Relaxed point defects in In2O3 (Ia-3)

Each is one defect in a periodic cell, named by the atoms that it adds and removes. Nearby atoms may have rearranged, and its site needn't be the most stable one. Unless it was free, the lattice is the bulk crystal's, which may come from another functional.

One interstitial Ga atom (GaIn32O48, charge +3), loosely relaxed in r2SCAN:
81
Lattice="0 0 -10.1578 0 10.1578 0 10.1578 0 0" pbc="T T T"
In 5.076 10.143 -10.144
O 6.498 3.736 -9.178
O 1.425 6.42 -9.163
O 8.685 8.744 -9.158
O 3.377 1.336 -9.131
Ga 1.23 1.236 -8.931
O 9.374 1.328 -8.845
O 1.036 3.366 -8.827
O 3.754 4.121 -8.762
O 6.066 6.508 -8.812
O 4.108 8.72 -8.789
O 1.319 9.379 -8.837
O 6.422 0.999 -8.739
O 8.846 5.983 -8.738
In 5.07 2.565 -7.929
In 10.13 7.579 -7.937
In 2.237 5.069 -7.597
In 7.249 5.093 -7.612
In 7.963 10.152 -7.61
In 3.034 10 -7.459
In 5.131 7.587 -7.251
In 9.998 2.707 -7.128
O 1.336 1.036 -6.796
O 3.758 6.039 -6.507
O 6.435 9.203 -6.504
O 4.12 1.401 -6.411
O 6.039 3.656 -6.407
O 8.757 4.205 -6.423
O 0.987 6.497 -6.427
O 9.217 8.763 -6.431
O 8.721 1.374 -6.054
O 1.402 3.754 -6.043
O 6.525 6.427 -6.038
O 3.738 8.758 -5.961
In 10.143 0.019 -5.086
In 2.566 2.236 -5.095
In 5.102 5.101 -5.063
In 2.552 7.249 -5.07
In 7.625 7.971 -5.075
In 5.123 0.004 -5.046
In 7.588 2.912 -5.033
In 0.005 5.118 -5.04
O 1.426 8.845 -4.18
O 6.508 1.35 -4.1
O 3.657 3.757 -4.125
O 8.725 6.431 -4.108
O 3.737 0.986 -3.666
O 1.001 1.424 -3.743
O 9.205 3.659 -3.729
O 1.352 6.064 -3.655
O 4.126 6.523 -3.736
O 6.055 8.725 -3.732
O 6.428 4.126 -3.64
O 8.823 9.216 -3.641
In 10.151 7.602 -2.953
In 5.095 2.552 -2.915
In 2.914 5.13 -2.576
In 2.226 10.131 -2.584
In 7.212 10.151 -2.561
In 7.973 5.087 -2.538
In 10.153 2.553 -2.201
In 5.089 7.625 -2.191
O 8.746 1.003 -1.478
O 4.206 3.739 -1.406
O 1.376 4.108 -1.442
O 6.432 6.054 -1.439
O 1.005 8.685 -1.419
O 3.732 9.216 -1.4
O 5.985 1.425 -1.319
O 9.218 6.522 -1.341
O 3.659 6.434 -0.96
O 8.765 3.732 -0.947
O 6.523 8.823 -0.947
O 1.329 1.319 -0.786
In 9.84 9.839 -0.324
In 2.708 3.033 -0.165
In 7.581 2.225 -0.033
In 0.02 5.076 -0.021
In 5.119 5.123 -0.001
In 7.604 7.21 -0.013
In 2.553 7.962 -0.011

One interstitial Ga atom (GaIn32O48, charge +1), loosely relaxed in r2SCAN:
81
Lattice="0 0 -10.1578 0 10.1578 0 10.1578 0 0" pbc="T T T"
In 5.066 10.146 -10.147
O 6.494 3.737 -9.189
O 1.422 6.415 -9.167
O 8.663 8.741 -9.155
O 3.4 1.316 -9.148
Ga 1.213 1.214 -8.95
O 9.353 1.325 -8.861
O 1.018 3.396 -8.847
O 3.748 4.113 -8.772
O 6.055 6.504 -8.82
O 4.103 8.708 -8.792
O 1.303 9.354 -8.838
O 6.416 0.996 -8.742
O 8.835 5.987 -8.741
In 5.059 2.552 -7.944
In 10.132 7.583 -7.946
In 2.221 5.058 -7.612
In 7.245 5.085 -7.623
In 7.953 10.153 -7.615
In 3.01 9.99 -7.461
In 5.12 7.581 -7.257
In 9.99 2.702 -7.153
O 1.317 1.017 -6.767
O 3.747 6.028 -6.515
O 6.424 9.195 -6.509
O 4.114 1.392 -6.417
O 6.029 3.648 -6.417
O 8.748 4.203 -6.43
O 0.975 6.493 -6.427
O 9.203 8.753 -6.432
O 8.709 1.371 -6.061
O 1.392 3.747 -6.05
O 6.516 6.417 -6.045
O 3.733 8.748 -5.961
In 10.147 0.016 -5.099
In 2.552 2.22 -5.105
In 5.089 5.089 -5.075
In 2.542 7.244 -5.079
In 7.622 7.964 -5.085
In 5.115 10.156 -5.055
In 7.583 2.906 -5.044
In 10.156 5.109 -5.049
O 1.423 8.834 -4.177
O 6.505 1.343 -4.109
O 3.649 3.746 -4.135
O 8.716 6.424 -4.112
O 3.737 0.975 -3.671
O 0.997 1.421 -3.748
O 9.196 3.655 -3.74
O 1.344 6.054 -3.659
O 4.119 6.514 -3.746
O 6.052 8.715 -3.74
O 8.819 9.209 -3.65
O 6.418 4.119 -3.649
In 10.146 7.597 -2.954
In 5.086 2.541 -2.921
In 2.907 5.119 -2.581
In 2.218 10.131 -2.581
In 7.21 10.144 -2.567
In 7.965 5.078 -2.542
In 10.153 2.548 -2.212
In 5.079 7.621 -2.199
O 8.741 1.007 -1.499
O 1.371 4.102 -1.454
O 4.204 3.733 -1.416
O 6.425 6.052 -1.448
O 1.008 8.664 -1.422
O 3.731 9.201 -1.41
O 5.987 1.421 -1.33
O 9.21 6.513 -1.345
O 8.753 3.731 -0.962
O 3.655 6.423 -0.968
O 6.514 8.818 -0.954
O 1.326 1.302 -0.81
In 9.822 9.821 -0.341
In 2.704 3.01 -0.174
In 7.583 2.217 -0.032
In 0.016 5.065 -0.016
In 5.11 5.115 -0.007
In 7.598 7.209 -0.018
In 2.549 7.951 -0.011

One interstitial Ga atom (GaIn32O48, charge +2, atomic moments summing to 0.7 μB), loosely relaxed in r2SCAN:
81
Lattice="0 0 -10.1578 0 10.1578 0 10.1578 0 0" pbc="T T T"
In 5.075 10.147 -10.143
O 6.5 3.74 -9.179
O 1.427 6.42 -9.162
O 8.679 8.745 -9.154
O 3.387 1.33 -9.134
Ga 1.229 1.235 -8.933
O 9.367 1.33 -8.849
O 1.032 3.378 -8.833
O 3.754 4.121 -8.764
O 6.064 6.51 -8.813
O 4.11 8.718 -8.787
O 1.315 9.371 -8.835
O 6.421 1 -8.737
O 8.845 5.987 -8.736
In 5.068 2.562 -7.932
In 10.135 7.584 -7.939
In 2.233 5.068 -7.6
In 7.25 5.093 -7.614
In 7.962 10.156 -7.609
In 3.027 9.998 -7.456
In 5.129 7.588 -7.25
In 9.997 2.709 -7.135
O 1.33 1.032 -6.784
O 3.757 6.037 -6.507
O 6.433 9.203 -6.503
O 4.121 1.4 -6.41
O 6.038 3.656 -6.408
O 8.756 4.208 -6.422
O 0.985 6.499 -6.423
O 9.213 8.762 -6.428
O 8.719 1.376 -6.053
O 1.4 3.754 -6.043
O 6.523 6.425 -6.038
O 3.74 8.757 -5.957
In 10.148 0.021 -5.089
In 2.564 2.232 -5.096
In 5.099 5.098 -5.064
In 2.55 7.25 -5.07
In 7.627 7.971 -5.076
In 5.122 0.004 -5.046
In 7.589 2.913 -5.034
In 0.005 5.118 -5.04
O 1.427 8.844 -4.176
O 6.51 1.35 -4.1
O 3.657 3.756 -4.126
O 8.724 6.431 -4.106
O 3.74 0.984 -3.665
O 1.002 1.427 -3.744
O 9.204 3.661 -3.73
O 1.351 6.063 -3.653
O 4.127 6.523 -3.737
O 6.057 8.723 -3.732
O 6.427 4.126 -3.64
O 8.823 9.216 -3.643
In 5.094 2.55 -2.914
In 10.152 7.604 -2.95
In 2.914 5.129 -2.575
In 2.225 10.135 -2.579
In 7.214 10.151 -2.559
In 7.972 5.086 -2.536
In 10.157 2.553 -2.201
In 5.088 7.627 -2.191
O 8.747 1.008 -1.485
O 4.21 3.74 -1.408
O 1.377 4.11 -1.445
O 6.432 6.057 -1.44
O 1.009 8.678 -1.417
O 3.735 9.212 -1.402
O 5.988 1.427 -1.32
O 9.218 6.521 -1.34
O 8.763 3.734 -0.951
O 3.661 6.433 -0.96
O 6.522 8.823 -0.947
O 1.332 1.315 -0.795
In 9.838 9.837 -0.326
In 2.71 3.026 -0.167
In 7.586 2.224 -0.029
In 0.022 5.074 -0.016
In 5.119 5.123 -0.001
In 7.605 7.212 -0.013
In 2.554 7.961 -0.008
